Relaxed surfaces of LaCu2In (Fm-3m)

Miller indices refer to the conventional cell with roughly a = 6.9 Å. A slab's termination, or an adsorbate's site, needn't be the most stable one. Unless it was free, the lattice is the bulk crystal's, which may come from another functional.

A (111) slab (6 Cu, 3 In and 3 La atoms), relaxed in r2SCAN with the first 6 atoms held:
12
Lattice="4.8448 0 0 -2.4224 4.1957 0 0 0 26.5184" pbc="T T F"
La 0 0 6.616
Cu 0 2.797 7.55
In 2.422 1.399 8.557
Cu 0 0 9.524
La 0 2.797 10.526
Cu 2.422 1.399 11.515
In 0 0 12.457
Cu 0 2.797 13.45
La 2.422 1.399 14.547
In 0 2.797 16.553
Cu 0 0 16.698
Cu 2.422 1.399 17.22

A (111) slab with S added as an adsorbate (18 Cu, 9 In, 9 La and 1 S atoms), relaxed in r2SCAN with the first 18 atoms held:
37
Lattice="0 8.3915 0 -7.2672 4.1957 0 0 0 26.5184" pbc="T T F"
Cu -2.422 1.399 6.775
Cu -4.845 5.594 6.775
Cu 0 5.594 6.775
Cu 0 0 7.296
Cu -2.422 4.196 7.296
Cu -4.845 8.391 7.296
In -4.845 2.797 7.444
In 0 2.797 7.444
In -2.422 6.993 7.444
La -2.422 1.399 9.449
La -4.845 5.594 9.449
La 0 5.594 9.449
Cu -4.845 2.797 10.526
Cu 0 2.797 10.526
Cu -2.422 6.993 10.526
In 0 0 11.515
In -2.422 4.196 11.515
In -4.845 8.391 11.515
Cu -2.411 1.392 12.415
Cu -4.845 5.608 12.414
Cu -0.012 5.588 12.415
La -4.845 2.797 13.394
La 0 2.797 13.457
La -2.423 6.993 13.457
Cu -7.23 4.174 14.641
Cu -2.459 4.174 14.641
Cu -4.845 8.437 14.641
In -2.393 1.381 15.439
In -4.845 5.627 15.439
In -0.03 5.577 15.439
Cu -4.845 11.183 16.196
Cu 0 2.795 16.462
Cu -2.422 6.991 16.462
La -2.513 4.142 17.528
La -4.845 8.491 17.526
La -7.177 12.534 17.528
S -4.845 11.184 18.594

A (111) slab with S added as an adsorbate (18 Cu, 9 In, 9 La and 1 S atoms), relaxed in r2SCAN with the first 18 atoms held:
37
Lattice="0 8.3915 0 -7.2672 4.1957 0 0 0 26.5184" pbc="T T F"
Cu -2.422 1.399 6.775
Cu -4.845 5.594 6.775
Cu 0 5.594 6.775
Cu 0 0 7.296
Cu -2.422 4.196 7.296
Cu -4.845 8.391 7.296
In -4.845 2.797 7.444
In 0 2.797 7.444
In -2.422 6.993 7.444
La -2.422 1.399 9.449
La -4.845 5.594 9.449
La 0 5.594 9.449
Cu -4.845 2.797 10.526
Cu 0 2.797 10.526
Cu -2.422 6.993 10.526
In 0 0 11.515
In -2.422 4.196 11.515
In -4.845 8.391 11.515
Cu -4.846 5.595 12.378
Cu 0 5.595 12.385
Cu -2.423 9.789 12.378
La -4.838 2.801 13.461
La 0 2.788 13.462
La -2.43 6.997 13.462
Cu 0 0.084 14.613
Cu -2.494 4.154 14.609
Cu -4.772 8.349 14.613
In -7.265 9.791 15.186
In -4.846 5.594 15.599
In -2.423 9.789 15.599
Cu 0 2.419 16.335
Cu -4.521 2.984 16.332
Cu -2.75 7.182 16.335
La -2.076 4.396 17.519
La -0.001 7.99 17.525
La -5.193 8.591 17.525
S -0.004 5.592 19.043

A (110) slab (8 Cu, 4 In and 4 La atoms), relaxed in r2SCAN with the first 8 atoms held:
16
Lattice="4.8448 0 0 0 6.8516 0 0 0 22.9072" pbc="T T F"
In 2.422 0 10.242
Cu 0 1.713 10.242
La 2.422 3.426 10.242
Cu 0 5.139 10.242
La 0 0 12.665
Cu 2.422 1.713 12.665
In 0 3.426 12.665
Cu 2.422 5.139 12.665
Cu 2.422 2.128 7.733
Cu 2.422 4.723 7.733
La 0 0 7.779
In 0 3.426 7.907
In 2.422 0 15
La 2.422 3.426 15.128
Cu 0 1.297 15.174
Cu 0 5.554 15.174

A (110) slab (8 Cu, 4 In and 4 La atoms), relaxed in r2SCAN with the first 8 atoms held:
16
Lattice="4.8448 0 0 0 6.8516 0 0 0 22.9072" pbc="T T F"
La 0 0 6.529
Cu 2.422 2.128 6.483
Cu 2.422 4.723 6.483
In 0 3.426 6.657
In 2.422 0 8.992
Cu 0 1.713 8.992
La 2.422 3.426 8.992
Cu 0 5.139 8.992
La 0 0 11.326
In 0 3.426 11.421
Cu 2.422 1.985 11.698
Cu 2.422 4.866 11.698
Cu 0 1.685 13.596
Cu 0 5.166 13.596
In 2.422 0 13.66
La 2.422 3.426 14.175

A (110) slab with S added as an adsorbate (16 Cu, 8 In, 8 La and 1 S atoms), relaxed in r2SCAN with the first 16 atoms held:
33
Lattice="4.8448 6.8516 0 -4.8448 6.8516 0 0 0 22.9072" pbc="T T F"
La 0 0 6.529
Cu -2.422 4.723 6.483
Cu 2.422 4.723 6.483
La 0 6.852 6.529
Cu -2.422 8.98 6.483
Cu 2.422 8.98 6.483
In 0 3.426 6.657
In 0 10.277 6.657
Cu 0 1.713 8.992
La -2.422 3.426 8.992
La 2.422 3.426 8.992
Cu 0 5.139 8.992
In -2.422 6.852 8.992
In 2.422 6.852 8.992
Cu 0 8.565 8.992
Cu 0 11.99 8.992
In 0 3.533 11.274
La 0 0.071 11.449
Cu -2.398 5.052 11.442
Cu 2.398 5.052 11.442
La 0 6.942 11.388
In 0 10.336 11.419
Cu -2.508 9.146 11.84
Cu 2.508 9.146 11.84
Cu 0 2.095 13.676
In -2.393 7.232 13.723
In 2.393 7.232 13.723
Cu 0 8.551 13.734
La -2.586 3.966 14.154
La 2.586 3.966 14.154
Cu 0 6.088 14.326
Cu 0 13.338 14.328
S 0 3.951 15.167

A (110) slab (16 Cu, 8 In and 8 La atoms), relaxed in r2SCAN with the first 16 atoms held:
32
Lattice="4.8448 6.8516 0 -4.8448 6.8516 0 0 0 22.9072" pbc="T T F"
La 0 0 6.529
Cu -2.422 4.723 6.483
Cu 2.422 4.723 6.483
La 0 6.852 6.529
Cu -2.422 8.98 6.483
Cu 2.422 8.98 6.483
In 0 3.426 6.657
In 0 10.277 6.657
Cu 0 1.713 8.992
La -2.422 3.426 8.992
La 2.422 3.426 8.992
Cu 0 5.139 8.992
In -2.422 6.852 8.992
In 2.422 6.852 8.992
Cu 0 8.565 8.992
Cu 0 11.99 8.992
Cu -2.423 5.071 11.349
Cu 2.423 5.071 11.349
La 0 0.047 11.433
In 0 3.511 11.361
La 0 6.898 11.43
In 0 10.362 11.361
Cu -2.423 8.992 11.693
Cu 2.423 8.992 11.693
Cu 0 1.95 13.64
Cu 0 8.801 13.637
In -2.422 7.221 13.772
In 2.422 7.221 13.772
La -2.423 3.884 13.97
La 2.423 3.884 13.97
Cu 0 6.378 14.307
Cu 0 13.236 14.313
